Relaxed structures from a DFT study of the gas-phase protolysis TaF5 + H2O2 → Ta(OOH)F4 + HF

They can include metastable forms and fragments. Learned potentials proposed many of the starting structures.

A free molecule (4 F, 1 H, 2 O and 1 Ta atoms, singlet), relaxed in ωB97X-D3(BJ):
8
pbc="F F F"
Ta 0.334 -0.233 0.432
F -0.584 -1.759 1.032
F 1.137 0.017 2.086
F 1.221 1.298 -0.258
F 1.31 -1.29 -0.753
O -1.368 0.718 0.216
O -1.151 0.222 -1.131
H -0.9 1.026 -1.624

The reactants' complex (5 F, 2 H, 2 O and 1 Ta atoms, singlet), relaxed in ωB97X-D3(BJ):
10
pbc="F F F"
Ta 0.836 -0.351 0.455
F -0.338 0.824 1.403
F -0.4 -1.735 0.824
F 1.517 -1.405 -0.931
F 1.577 1.175 -0.333
F 2.073 -0.679 1.783
O -1.537 1.27 -0.981
H -1.406 1.481 -0.033
O -0.814 0.052 -1.101
H -1.507 -0.632 -1.086
